Relaxed surfaces of Sc4As3Te (Cmmm)

Miller indices refer to the conventional cell with roughly a = 7.9 Å, b = 11.2 Å, c = 3.9 Å. A slab's termination, or an adsorbate's site, needn't be the most stable one. Unless it was free, the lattice is the bulk crystal's, which may come from another functional.

A (010) slab (9 As, 12 Sc and 3 Te atoms), relaxed in r2SCAN with the first 8 atoms held:
24
Lattice="3.9315 0 0 0 7.9142 0 0 0 28.9296" pbc="T T F"
As 1.966 0 13.021
Sc 0 1.822 13.021
Te 1.966 3.957 13.021
Sc 0 6.092 13.021
Sc 1.966 0 15.705
As 0 1.979 15.807
As 0 5.936 15.807
Sc 1.966 3.957 15.908
Te 1.966 0 7.151
As 1.966 3.957 7.374
Sc 0 2.145 7.694
Sc 0 5.769 7.694
Sc 1.966 3.957 10.146
Sc 1.966 0 10.284
As 0 1.967 10.284
As 0 5.947 10.284
Te 1.966 0 18.583
Sc 0 2.139 18.582
As 1.966 3.957 18.601
Sc 0 5.775 18.582
Sc 1.966 3.957 21.249
Sc 1.966 0 21.376
As 0 1.979 21.427
As 0 5.936 21.427

A (201) slab (12 As, 16 Sc and 4 Te atoms), relaxed in r2SCAN:
32
Lattice="7.8837 0 0 0.0097 7.8837 0 0 0 23.4878" pbc="T T F"
Te 0.987 0.985 7.225
As 4.925 4.919 7.446
As 4.927 0.981 7.531
As 0.987 4.926 7.531
Sc 6.813 6.804 7.609
Sc 3.032 3.028 7.756
Sc 6.825 3.027 7.783
Sc 3.035 6.822 7.783
Sc 4.856 4.85 10.219
Sc 4.856 1.07 10.329
Sc 1.076 4.855 10.329
Sc 1.078 1.077 10.375
As 2.965 2.961 10.391
As 6.913 2.959 10.4
As 2.967 6.909 10.4
Te 6.92 6.911 10.388
As 1.007 1.006 13.097
As 4.943 1.009 13.088
Sc 2.894 2.89 13.113
As 1.015 4.942 13.088
Te 4.946 4.94 13.1
Sc 7 2.898 13.159
Sc 2.906 6.997 13.159
Sc 7.009 7.001 13.269
Sc 0.941 0.94 15.732
Sc 5.031 0.94 15.705
Sc 0.947 5.029 15.705
Sc 5.053 5.047 15.878
As 6.929 2.986 15.957
As 2.995 6.926 15.957
As 6.94 6.932 16.041
Te 2.986 2.982 16.262
